Relaxed structures from a DFT study of an adlayer of Me-amd on Al/Ni-terminated NiAl(110)

They can include metastable forms and reference structures, such as a clean host or a free molecule. Learned potentials proposed many of the starting structures, and made any amorphous part.

A slab (Al56C28H63N14Ni56), relaxed in rev-vdW-DF2 with the first 56 atoms held:
217
Lattice="14.112 0 0 -4.704 11.6418 0 0 0 25" pbc="T T F"
Ni 0 0 6
Ni 7.056 0 6
Al 4.704 0.832 6
Al 11.76 0.832 6
Ni 2.352 1.663 6
Ni 9.408 1.663 6
Al 0 2.495 6
Al 7.056 2.495 6
Ni 4.704 3.326 6
Ni 11.76 3.326 6
Al 2.352 4.158 6
Al 9.408 4.158 6
Ni 0 4.989 6
Ni 7.056 4.989 6
Al -2.352 5.821 6
Al 4.704 5.821 6
Ni 2.352 6.652 6
Ni 9.408 6.652 6
Al 0 7.484 6
Al 7.056 7.484 6
Ni -2.352 8.316 6
Ni 4.704 8.316 6
Al 2.352 9.147 6
Al 9.408 9.147 6
Ni 0 9.979 6
Ni 7.056 9.979 6
Al -2.352 10.81 6
Al 4.704 10.81 6
Ni 3.528 0 8.037
Ni 10.584 0 8.037
Al 1.176 0.832 8.037
Al 8.232 0.832 8.037
Ni 5.88 1.663 8.037
Ni 12.936 1.663 8.037
Al 3.528 2.495 8.037
Al 10.584 2.495 8.037
Ni 1.176 3.326 8.037
Ni 8.232 3.326 8.037
Al -1.176 4.158 8.037
Al 5.88 4.158 8.037
Ni 3.528 4.989 8.037
Ni 10.584 4.989 8.037
Al 1.176 5.821 8.037
Al 8.232 5.821 8.037
Ni -1.176 6.652 8.037
Ni 5.88 6.652 8.037
Al 3.528 7.484 8.037
Al 10.584 7.484 8.037
Ni 1.176 8.316 8.037
Ni 8.232 8.316 8.037
Al -1.176 9.147 8.037
Al 5.88 9.147 8.037
Ni -3.528 9.979 8.037
Ni 3.528 9.979 8.037
Al 1.176 10.81 8.037
Al 8.232 10.81 8.037
Al 4.686 0.82 9.999
Al 11.766 0.837 9.999
Ni 4.692 3.326 10.009
Ni 11.71 3.321 10.019
Ni 0.011 4.985 10.012
Ni 7.106 4.993 10.021
Al 0.016 7.492 10.002
Al 7.051 7.477 9.999
Al 2.37 9.15 9.981
Ni 0.001 9.976 10.049
Al -2.366 10.807 9.978
Ni -0.001 0.061 10.088
Ni 2.288 1.659 10.067
Ni 9.423 1.688 10.126
Al 0.029 2.542 10.077
Al 7.109 2.507 10.052
Al 2.353 4.157 10.137
Al 4.671 5.772 10.078
Al 11.705 5.807 10.055
Ni 9.394 6.627 10.125
Ni 2.416 6.658 10.062
Ni -2.346 8.321 10.13
Ni 4.708 8.255 10.088
Al 9.421 9.16 10.05
Ni 7.055 9.976 10.115
Al 4.694 10.794 10.052
Ni 2.348 11.633 10.129
Al 9.408 4.157 10.229
Ni 5.845 1.662 11.843
Ni -1.144 6.645 11.848
Ni 10.589 0.087 11.872
Ni 12.879 1.71 11.877
Ni 5.932 6.608 11.874
Ni 8.234 8.224 11.872
Ni 1.266 8.343 11.858
Ni 3.493 9.846 11.914
Ni -3.481 10.11 11.908
Ni -1.258 11.606 11.859
Al 3.533 2.429 12.012
Al -1.218 4.164 11.992
Al 5.908 4.154 11.988
Al 1.175 5.885 12.009
Ni 8.269 3.107 12.178
Ni 1.129 3.393 12.225
Ni 3.566 4.917 12.244
Ni 10.534 5.21 12.188
Al 5.881 9.127 12.219
Al 1.101 10.815 12.249
Al 8.244 10.814 12.195
Al 8.215 0.661 12.278
Al 10.607 7.654 12.294
Al -1.095 9.13 12.258
Al 1.187 0.887 12.418
Al 3.531 7.428 12.424
Al 10.651 2.577 12.565
Al 8.149 5.74 12.556
H 6.255 1.82 13.94
H -1.581 6.465 14.015
H 12.995 1.291 14.083
N 8.145 2.718 14.132
N 10.625 5.593 14.145
H 5.974 7.018 14.114
H 0.942 8.311 14.147
H 8.719 8.401 14.095
N 6.435 9.032 14.104
N 7.679 10.945 14.068
H -0.957 11.512 14.148
N 3.342 11.519 14.14
H 5.393 11.533 14.083
N 0.919 3.433 14.239
N -3.341 8.423 14.163
N -1.08 8.703 14.183
N 1.084 11.224 14.175
H 6.241 3.523 14.318
N 3.774 4.896 14.261
H 0.531 5.497 14.274
N 1.328 1.161 14.373
H 3.889 2.799 14.383
H -1.608 4.756 14.364
N 3.415 7.179 14.38
C 6.771 2.59 14.544
N 8.362 5.602 14.546
N 10.405 2.72 14.561
C -2.123 5.697 14.594
H 2.793 9.131 14.566
H -2.892 10.812 14.578
C 12.554 0.548 14.767
C 6.283 7.798 14.828
C 9.508 8.649 14.822
C 7.053 10.004 14.767
C 2.227 11.335 14.845
C 4.599 11.339 14.821
C 0.131 8.359 14.888
C -2.224 8.623 14.859
C -0.133 11.558 14.875
C 1.084 2.338 14.972
C 9.136 2.671 15.01
C 3.891 3.675 15.047
C 0.741 4.678 14.977
H 6.35 5.3 15.003
C 9.624 5.664 15.009
C 3.672 6.008 14.982
H 11.568 0.904 15.052
H 12.417 2.973 15.081
H 9.401 9.7 15.093
C 1.575 0.021 15.228
H 7.25 7.521 15.242
C 3.118 8.317 15.223
H 4.707 10.314 15.182
H 4.599 0.945 15.283
H 0.061 7.366 15.373
H 1.641 4.965 15.535
C 7.316 5.315 15.518
H 6.612 2.365 15.611
C 11.434 2.972 15.564
H 5.552 7.843 15.645
H 9.443 0.384 15.664
H 13.174 0.463 15.671
H 4.811 3.633 15.653
H -0.095 4.641 15.695
H -1.994 5.894 15.671
H 9.357 8.034 15.719
H 0.403 9.091 15.664
H -0.351 10.873 15.709
H 3.055 3.561 15.753
H 3.984 8.679 15.805
H 2.418 0.184 15.918
H -3.993 11.388 15.86
H 7.455 4.343 16.003
H 2.319 8.1 15.95
H 11.305 3.94 16.056
H 7.234 6.053 16.334
C 7.038 10.071 16.282
H 11.471 2.219 16.372
C -2.202 8.763 16.365
C 2.213 11.246 16.355
C 1.016 2.357 16.488
C 8.908 2.512 16.506
C 9.859 5.9 16.495
C 3.839 5.956 16.491
H 6.571 11.01 16.617
H 7.924 2.106 16.745
H 10.699 6.579 16.659
H 6.482 9.242 16.729
H -1.608 9.641 16.66
H 8.059 10.064 16.698
H 1.682 10.338 16.681
H 6.364 0.456 16.783
H 0.201 1.706 16.844
H 4.68 5.307 16.769
H -1.709 7.889 16.824
H -3.202 8.866 16.797
H 3.216 11.23 16.79
H 9.656 1.84 16.949
H 1.945 1.957 16.922
H 0.854 3.354 16.903
H 4.019 6.946 16.922
H 9.003 3.466 17.039
H 2.943 5.541 16.985
H 8.978 6.346 16.97
H 10.09 4.983 17.051

A slab (Al56C28H63N14Ni56), relaxed in rev-vdW-DF2 with the first 56 atoms held:
217
Lattice="14.112 0 0 -4.704 11.6418 0 0 0 25" pbc="T T F"
Ni 0 0 6
Ni 7.056 0 6
Al 4.704 0.832 6
Al 11.76 0.832 6
Ni 2.352 1.663 6
Ni 9.408 1.663 6
Al 0 2.495 6
Al 7.056 2.495 6
Ni 4.704 3.326 6
Ni 11.76 3.326 6
Al 2.352 4.158 6
Al 9.408 4.158 6
Ni 0 4.989 6
Ni 7.056 4.989 6
Al -2.352 5.821 6
Al 4.704 5.821 6
Ni 2.352 6.652 6
Ni 9.408 6.652 6
Al 0 7.484 6
Al 7.056 7.484 6
Ni -2.352 8.316 6
Ni 4.704 8.316 6
Al 2.352 9.147 6
Al 9.408 9.147 6
Ni 0 9.979 6
Ni 7.056 9.979 6
Al -2.352 10.81 6
Al 4.704 10.81 6
Ni 3.528 0 8.037
Ni 10.584 0 8.037
Al 1.176 0.832 8.037
Al 8.232 0.832 8.037
Ni 5.88 1.663 8.037
Ni 12.936 1.663 8.037
Al 3.528 2.495 8.037
Al 10.584 2.495 8.037
Ni 1.176 3.326 8.037
Ni 8.232 3.326 8.037
Al -1.176 4.158 8.037
Al 5.88 4.158 8.037
Ni 3.528 4.989 8.037
Ni 10.584 4.989 8.037
Al 1.176 5.821 8.037
Al 8.232 5.821 8.037
Ni -1.176 6.652 8.037
Ni 5.88 6.652 8.037
Al 3.528 7.484 8.037
Al 10.584 7.484 8.037
Ni 1.176 8.316 8.037
Ni 8.232 8.316 8.037
Al -1.176 9.147 8.037
Al 5.88 9.147 8.037
Ni -3.528 9.979 8.037
Ni 3.528 9.979 8.037
Al 1.176 10.81 8.037
Al 8.232 10.81 8.037
Ni 0.039 0.043 10.005
Ni 7.106 0.016 10.046
Al 4.682 0.826 10.026
Al 11.719 0.799 10.026
Al 7.068 2.5 10.013
Ni 11.738 3.288 9.973
Al 9.409 4.153 10.008
Al 4.704 5.841 10.018
Ni 2.372 6.695 9.983
Al 7.03 7.478 10.015
Al 9.431 9.141 10.032
Al 2.404 9.182 10.049
Ni -0.019 9.933 10.02
Ni 7.012 9.955 10.021
Al -2.344 10.808 9.984
Al 0.037 2.509 10.076
Ni 4.704 3.33 10.148
Al 2.342 4.147 10.067
Ni -0.008 4.987 10.077
Ni 7.052 4.992 10.055
Al -2.354 5.833 10.073
Al -0.039 7.467 10.086
Al 4.701 10.802 10.059
Ni 9.418 1.649 10.208
Ni 2.34 1.673 10.194
Ni 9.398 6.658 10.166
Ni -2.336 8.303 10.198
Ni 4.701 8.345 10.287
Ni 5.93 1.646 11.867
Ni 12.87 1.595 11.86
Ni 8.221 3.385 11.891
Ni 10.548 4.894 11.905
Ni 3.557 5.07 11.893
Ni 5.87 6.624 11.928
Ni 8.124 8.343 11.879
Ni 1.243 8.371 11.876
Ni -3.429 10.049 11.912
Al 8.311 10.762 11.942
Ni -1.254 11.57 11.916
Al -1.239 4.044 11.992
Al 1.221 5.917 11.993
Al 1.116 10.856 11.998
Ni 5.853 11.587 11.99
Ni 1.205 3.396 12.124
Ni -1.229 6.564 12.138
Ni 3.549 10.075 12.071
Al 3.572 2.434 12.303
Al 5.861 4.13 12.335
Al 8.226 5.874 12.31
Al 10.515 7.568 12.307
Al 1.101 0.849 12.389
Al -1.095 9.116 12.412
Al 8.211 0.985 12.467
Al 10.608 2.443 12.494
Al 3.481 7.484 12.534
Al 5.9 9.007 12.673
N 5.906 10.829 13.858
N 3.673 10.398 14.003
N 1.155 3.438 14.086
N -1.182 6.493 14.104
H 12.276 0.408 14.23
H 8.069 3.865 14.205
N 8.864 5.778 14.193
H 7.896 10.312 14.214
H 3.162 0.393 14.312
N 0.711 1.208 14.309
N 3.9 2.324 14.25
N 5.314 4.133 14.257
N 10.184 7.646 14.264
N -0.723 8.727 14.335
H 1.882 9.412 14.297
H 6.21 1.53 14.413
H -0.951 4.428 14.409
H 2.594 4.922 14.363
H 11.491 5.007 14.383
H 0.918 5.487 14.438
H 6.33 5.93 14.386
H -3.135 9.545 14.378
H 1.785 11.152 14.432
N 8.281 1.521 14.452
N 10.51 2.131 14.507
H -0.179 10.681 14.547
H 9.696 10.877 14.513
C 7.166 11.078 14.531
N 3.517 7.621 14.558
N 5.741 8.228 14.603
H 7.805 8.268 14.574
C 4.789 10.694 14.627
H 12.535 2.528 14.654
C 1.583 4.655 14.719
C -1.602 5.261 14.724
H 1.472 7.333 14.671
C 2.416 10.286 14.683
C 0.853 2.416 14.866
C 4.545 3.275 14.916
C 8.622 4.539 14.876
C 9.572 6.656 14.898
C -0.89 7.517 14.889
C 3.547 1.146 15.013
C 5.709 5.286 15.017
C 9.359 1.896 15.144
H 9.582 4.077 15.111
C 10.549 8.798 15.057
C 0.509 0.074 15.169
C 7.015 1.65 15.154
C 4.635 7.871 15.247
C -0.472 9.854 15.195
C 11.672 2.422 15.325
H 4.813 5.838 15.291
C 7.002 8.169 15.319
C 2.328 7.39 15.353
H 4.429 0.737 15.532
H 6.911 2.644 15.608
H 9.665 9.224 15.561
H 7.123 11.022 15.626
H 2.773 1.325 15.772
H 1.601 4.602 15.818
H 8.054 4.668 15.809
H -1.593 5.283 15.824
H 7.137 7.207 15.833
H -2.814 8.583 15.831
H -1.371 10.171 15.759
H 2.48 10.222 15.782
H -3.291 11.454 15.754
H 13.789 0.186 15.881
H 11.56 3.348 15.917
H 6.253 5.033 15.942
H 2.388 6.463 15.945
H 0.338 9.694 15.924
H 6.877 0.901 15.957
H 11.907 1.613 16.038
H 2.127 8.201 16.072
H 7.131 8.967 16.074
C 4.901 10.8 16.122
H 10.194 0.027 16.416
C 0.639 2.613 16.359
C 4.417 3.397 16.422
C 9.679 6.491 16.402
C -0.717 7.314 16.387
H 0.002 3.489 16.548
H 5.425 9.931 16.532
C 9.243 2.129 16.648
H 10.316 5.621 16.635
H -0.032 6.478 16.59
H 3.928 10.872 16.616
H 3.939 4.358 16.674
H 0.158 1.744 16.816
C 4.606 7.7 16.76
H 3.815 2.595 16.855
H 1.586 2.778 16.895
H 8.919 3.157 16.867
H 5.398 3.392 16.922
H 8.7 6.295 16.863
H -1.671 7.078 16.881
H 10.11 7.37 16.888
H -0.312 8.204 16.877
H 4.239 6.703 17.043
H 8.508 1.46 17.107
H 10.2 1.984 17.16
H 5.591 7.839 17.218
H 3.912 8.422 17.213

A slab (Al56C28H63N14Ni56), relaxed in rev-vdW-DF2 with the first 56 atoms held:
217
Lattice="14.112 0 0 -4.704 11.6418 0 0 0 25" pbc="T T F"
Ni 0 0 6
Ni 7.056 0 6
Al 4.704 0.832 6
Al 11.76 0.832 6
Ni 2.352 1.663 6
Ni 9.408 1.663 6
Al 0 2.495 6
Al 7.056 2.495 6
Ni 4.704 3.326 6
Ni 11.76 3.326 6
Al 2.352 4.158 6
Al 9.408 4.158 6
Ni 0 4.989 6
Ni 7.056 4.989 6
Al -2.352 5.821 6
Al 4.704 5.821 6
Ni 2.352 6.652 6
Ni 9.408 6.652 6
Al 0 7.484 6
Al 7.056 7.484 6
Ni -2.352 8.316 6
Ni 4.704 8.316 6
Al 2.352 9.147 6
Al 9.408 9.147 6
Ni 0 9.979 6
Ni 7.056 9.979 6
Al -2.352 10.81 6
Al 4.704 10.81 6
Ni 3.528 0 8.037
Ni 10.584 0 8.037
Al 1.176 0.832 8.037
Al 8.232 0.832 8.037
Ni 5.88 1.663 8.037
Ni 12.936 1.663 8.037
Al 3.528 2.495 8.037
Al 10.584 2.495 8.037
Ni 1.176 3.326 8.037
Ni 8.232 3.326 8.037
Al -1.176 4.158 8.037
Al 5.88 4.158 8.037
Ni 3.528 4.989 8.037
Ni 10.584 4.989 8.037
Al 1.176 5.821 8.037
Al 8.232 5.821 8.037
Ni -1.176 6.652 8.037
Ni 5.88 6.652 8.037
Al 3.528 7.484 8.037
Al 10.584 7.484 8.037
Ni 1.176 8.316 8.037
Ni 8.232 8.316 8.037
Al -1.176 9.147 8.037
Al 5.88 9.147 8.037
Ni -3.528 9.979 8.037
Ni 3.528 9.979 8.037
Al 1.176 10.81 8.037
Al 8.232 10.81 8.037
Ni 0.039 0.038 9.989
Al 4.68 0.827 10.025
Al 11.728 0.802 10.026
Al 7.065 2.496 10.015
Ni 11.74 3.289 9.974
Al 9.406 4.146 10.007
Ni 7.049 4.988 10.046
Al 4.703 5.842 10.021
Ni 2.372 6.692 9.986
Al 7.027 7.476 10.007
Al 9.436 9.138 10.038
Ni -0.013 9.937 10.02
Ni 7.02 9.956 10.02
Al -2.337 10.819 9.98
Ni 7.107 0.015 10.052
Al 0.037 2.503 10.072
Al 2.332 4.137 10.079
Ni -0.018 4.984 10.076
Al -2.356 5.837 10.073
Al -0.035 7.465 10.083
Al 2.41 9.183 10.056
Al 4.708 10.805 10.063
Ni 9.422 1.648 10.217
Ni 2.333 1.671 10.195
Ni 4.7 3.333 10.15
Ni 9.385 6.646 10.154
Ni -2.323 8.32 10.196
Ni 4.705 8.347 10.291
Ni 5.911 1.647 11.869
Ni 12.896 1.599 11.865
Ni 8.215 3.381 11.891
Ni 10.547 4.88 11.901
Ni 3.551 5.064 11.892
Ni 5.879 6.627 11.926
Ni 8.11 8.328 11.87
Ni 1.242 8.367 11.875
Ni -3.406 10.082 11.904
Al 8.328 10.766 11.936
Ni -1.255 11.591 11.924
Al -1.239 4.04 12
Al 1.216 5.898 11.988
Al 1.121 10.854 12.004
Ni 5.889 11.585 11.989
Ni 1.181 3.325 12.149
Ni -1.217 6.561 12.138
Ni 3.578 10.08 12.083
Al 10.527 7.544 12.22
Al 3.559 2.436 12.32
Al 5.863 4.138 12.339
Al 8.228 5.85 12.31
Al 8.206 0.976 12.439
Al -1.087 9.128 12.392
Al 10.611 2.433 12.487
Al 3.478 7.48 12.515
Al 1.082 0.824 12.55
Al 5.904 9.01 12.673
N 5.988 10.825 13.863
N 3.745 10.421 14.015
N 1.101 3.437 14.111
N -1.226 6.53 14.105
N 10.13 7.715 14.137
H -3.456 9.698 14.056
N 8.918 5.788 14.187
H 8.01 10.363 14.188
H 12.337 0.443 14.27
N 3.891 2.376 14.265
H 8.154 3.875 14.322
N 5.301 4.188 14.257
H 2.528 4.942 14.294
N -0.763 8.765 14.32
H 1.95 9.447 14.311
H 3.18 0.441 14.375
H 6.17 1.544 14.354
N 8.241 1.542 14.409
H 11.446 5.038 14.352
H 0.85 5.501 14.435
H 6.439 5.908 14.406
N 0.752 1.195 14.51
N 10.474 2.133 14.495
H -0.999 4.47 14.458
N 3.487 7.612 14.536
H -0.172 10.712 14.511
C 7.251 11.092 14.533
H 1.859 11.183 14.458
H 1.434 7.356 14.633
N 5.707 8.225 14.589
H 7.764 8.247 14.551
C 4.867 10.716 14.633
H 12.498 2.522 14.661
C 1.534 4.678 14.697
C -1.665 5.306 14.731
C 2.488 10.315 14.702
C 9.581 6.735 14.84
C 10.379 8.952 14.826
C 0.804 2.46 14.95
C 4.519 3.347 14.921
C 8.71 4.589 14.944
C -0.945 7.562 14.883
C 5.79 5.29 15.036
C 3.585 1.203 15.052
C 6.97 1.687 15.097
C 9.312 1.909 15.116
H 9.678 4.153 15.204
C 4.596 7.876 15.23
C -0.459 9.889 15.17
H -3.261 11.03 15.239
C 11.627 2.426 15.322
C 2.285 7.404 15.322
C 6.965 8.166 15.303
H 9.477 9.311 15.344
H 4.951 5.899 15.361
H 4.492 0.804 15.537
H 6.859 2.694 15.521
C 0.766 0.18 15.55
H -2.912 8.902 15.556
H 7.21 10.99 15.626
H 2.847 1.386 15.842
H 1.615 4.642 15.794
H -1.703 5.351 15.831
H 7.095 7.213 15.833
H -1.328 10.223 15.771
H 2.555 10.242 15.802
H 9.189 11.383 15.759
H 6.83 0.963 15.921
H 11.516 3.36 15.904
H 8.16 4.774 15.877
H 6.337 4.963 15.935
H 2.328 6.48 15.919
H 0.374 9.709 15.867
H 11.848 1.622 16.046
H 2.093 8.221 16.035
H 7.108 8.972 16.047
C 4.983 10.834 16.127
C 9.707 6.675 16.348
H 10.275 0.067 16.414
C 0.478 2.768 16.409
C 4.369 3.492 16.422
C -0.793 7.384 16.385
H 1.164 0.547 16.507
H -0.006 3.747 16.5
H 5.507 9.966 16.542
C 9.156 2.142 16.615
H 10.336 5.816 16.636
H -0.172 6.505 16.615
H 4.01 10.905 16.621
H 4.055 4.517 16.669
C 4.554 7.74 16.746
H -0.213 2.021 16.815
H 3.626 2.803 16.831
H 8.661 3.102 16.816
H 8.734 6.526 16.838
H 10.157 7.583 16.757
H -1.764 7.237 16.88
H -0.322 8.253 16.852
H 5.321 3.315 16.951
H 4.145 6.765 17.05
H 8.527 1.374 17.076
H 10.118 2.157 17.139
H 1.369 2.776 17.059
H 5.541 7.85 17.206
H 3.886 8.499 17.179

A slab (Al56C28H63N14Ni56), relaxed in rev-vdW-DF2 with the first 56 atoms held:
217
Lattice="14.112 0 0 -4.704 11.6418 0 0 0 25" pbc="T T F"
Ni 0 0 6
Ni 7.056 0 6
Al 4.704 0.832 6
Al 11.76 0.832 6
Ni 2.352 1.663 6
Ni 9.408 1.663 6
Al 0 2.495 6
Al 7.056 2.495 6
Ni 4.704 3.326 6
Ni 11.76 3.326 6
Al 2.352 4.158 6
Al 9.408 4.158 6
Ni 0 4.989 6
Ni 7.056 4.989 6
Al -2.352 5.821 6
Al 4.704 5.821 6
Ni 2.352 6.652 6
Ni 9.408 6.652 6
Al 0 7.484 6
Al 7.056 7.484 6
Ni -2.352 8.316 6
Ni 4.704 8.316 6
Al 2.352 9.147 6
Al 9.408 9.147 6
Ni 0 9.979 6
Ni 7.056 9.979 6
Al -2.352 10.81 6
Al 4.704 10.81 6
Ni 3.528 0 8.037
Ni 10.584 0 8.037
Al 1.176 0.832 8.037
Al 8.232 0.832 8.037
Ni 5.88 1.663 8.037
Ni 12.936 1.663 8.037
Al 3.528 2.495 8.037
Al 10.584 2.495 8.037
Ni 1.176 3.326 8.037
Ni 8.232 3.326 8.037
Al -1.176 4.158 8.037
Al 5.88 4.158 8.037
Ni 3.528 4.989 8.037
Ni 10.584 4.989 8.037
Al 1.176 5.821 8.037
Al 8.232 5.821 8.037
Ni -1.176 6.652 8.037
Ni 5.88 6.652 8.037
Al 3.528 7.484 8.037
Al 10.584 7.484 8.037
Ni 1.176 8.316 8.037
Ni 8.232 8.316 8.037
Al -1.176 9.147 8.037
Al 5.88 9.147 8.037
Ni -3.528 9.979 8.037
Ni 3.528 9.979 8.037
Al 1.176 10.81 8.037
Al 8.232 10.81 8.037
Ni 0.032 0.041 10.014
Ni 7.087 0.03 10.019
Al 4.661 0.831 10.003
Al 11.741 0.799 10.029
Ni 11.72 3.3 10.011
Al -2.329 5.842 10.044
Al 4.714 5.815 10.033
Ni 2.384 6.679 9.98
Al 7.06 7.473 10.004
Al 9.431 9.145 10.026
Al 2.38 9.163 10.001
Ni -0.056 9.926 9.979
Al -2.367 10.804 9.983
Al 0.042 2.519 10.065
Al 7.106 2.525 10.076
Al 2.361 4.142 10.078
Al 9.369 4.121 10.134
Ni 0.025 4.996 10.057
Ni 7.079 4.981 10.11
Ni 9.407 6.635 10.149
Al -0.037 7.467 10.061
Ni 7.011 9.959 10.053
Al 4.714 10.816 10.053
Ni 2.323 1.668 10.18
Ni 9.447 1.663 10.224
Ni 4.708 3.327 10.15
Ni -2.346 8.303 10.2
Ni 4.703 8.312 10.178
Ni 5.875 1.623 11.844
Ni 1.223 8.371 11.844
Ni 12.921 1.616 11.856
Ni 10.626 5.005 11.893
Ni 3.543 5.076 11.938
Ni 5.952 6.612 11.893
Ni 8.2 8.313 11.873
Ni -3.448 10.037 11.922
Ni 3.518 9.973 11.931
Al 1.061 10.819 11.902
Ni -1.276 11.572 11.9
Al -1.174 4.095 11.978
Al 1.234 5.93 11.991
Al 8.311 10.756 11.993
Ni 5.916 11.585 12.03
Ni 1.216 3.41 12.143
Ni -1.188 6.621 12.119
Al 8.18 0.765 12.191
Ni 8.236 3.177 12.248
Al 3.555 2.4 12.284
Al 5.865 4.124 12.281
Al 10.539 7.544 12.347
Al 1.107 0.85 12.422
Al 10.694 2.535 12.391
Al 8.289 5.802 12.444
Al 3.514 7.549 12.422
Al 5.903 9.044 12.392
Al -1.104 9.144 12.402
N 3.456 11.188 13.796
N 5.72 11.434 13.961
N 1.138 3.499 14.114
N 4.98 4.322 14.095
H 5.682 6.275 14.14
N -1.148 6.588 14.079
H 1.42 11.542 14.066
H 6.353 1.968 14.205
N 3.864 2.338 14.245
N 8.354 2.525 14.235
H 1.905 9.84 14.239
H 12.265 0.669 14.282
N 0.735 1.252 14.346
H 11.497 5.13 14.336
N 10.26 7.637 14.303
N -0.675 8.806 14.314
H -3.125 9.577 14.327
H 3.164 0.41 14.382
N 10.648 2.681 14.372
H 2.549 5.005 14.395
H 0.88 5.572 14.404
N 8.751 5.884 14.411
N 3.582 8.047 14.406
N 5.821 8.623 14.379
H 7.9 8.56 14.367
H 7.562 10.571 14.366
H -0.947 4.545 14.454
H 1.558 7.64 14.512
H -0.245 10.771 14.533
C 2.203 10.871 14.458
H 12.701 2.676 14.621
H 9.593 10.935 14.554
C 4.581 11.233 14.572
C 6.978 11.459 14.646
H 7.216 4.562 14.742
C 1.534 4.746 14.73
C -1.609 5.385 14.71
C 5.106 5.583 14.776
C 7.132 2.191 14.949
C 0.873 2.467 14.898
C 4.392 3.382 14.85
C -0.818 7.596 14.864
C 9.463 2.561 14.972
H 4.116 6.003 14.954
C 9.569 6.744 15.008
C -3.492 8.83 15.044
C 3.573 1.177 15.05
C 4.726 8.274 15.06
C 7.079 8.47 15.096
C 0.475 0.122 15.204
C 11.803 2.7 15.246
C 2.408 7.747 15.201
C -0.452 9.926 15.182
C 7.946 5.115 15.325
H 4.489 0.797 15.536
H 2.204 11.016 15.547
H 7.245 1.315 15.6
H 6.779 3.01 15.589
H 7.145 7.479 15.559
H 9.742 9.241 15.569
H 5.606 5.482 15.744
H 6.916 11.49 15.747
H 2.831 1.364 15.838
H 1.518 4.734 15.831
H -1.656 5.454 15.808
H 2.507 6.814 15.79
H -2.708 8.673 15.797
H -1.341 10.181 15.794
H -3.334 11.445 15.775
H 13.772 0.282 15.927
H 11.847 1.838 15.928
H 11.823 3.589 15.892
H 8.525 4.411 15.919
H 2.162 8.55 15.918
H 7.223 9.219 15.896
H 0.398 9.806 15.873
H 7.419 5.762 16.046
C 4.44 11.055 16.059
C -0.566 7.38 16.349
H 3.871 10.151 16.282
C 0.692 2.666 16.396
C 4.339 3.541 16.358
H 8.58 0.239 16.509
C 9.459 2.521 16.494
H 0.031 6.473 16.514
C 9.672 6.74 16.522
H 0.018 3.51 16.599
H 3.662 4.367 16.63
C 4.821 8.047 16.563
H 5.403 10.984 16.573
H 5.325 3.792 16.777
H 5.154 7.022 16.783
H -0.026 8.222 16.79
H 10.05 1.68 16.879
H 0.27 1.78 16.878
H 8.455 2.471 16.927
H 3.989 2.632 16.853
H 1.646 2.885 16.898
H 9.954 3.424 16.884
H 9.743 5.711 16.899
H -1.499 7.263 16.922
H 10.549 7.291 16.869
H 8.787 7.195 16.998
H 5.544 8.723 17.032
H 3.855 8.179 17.062
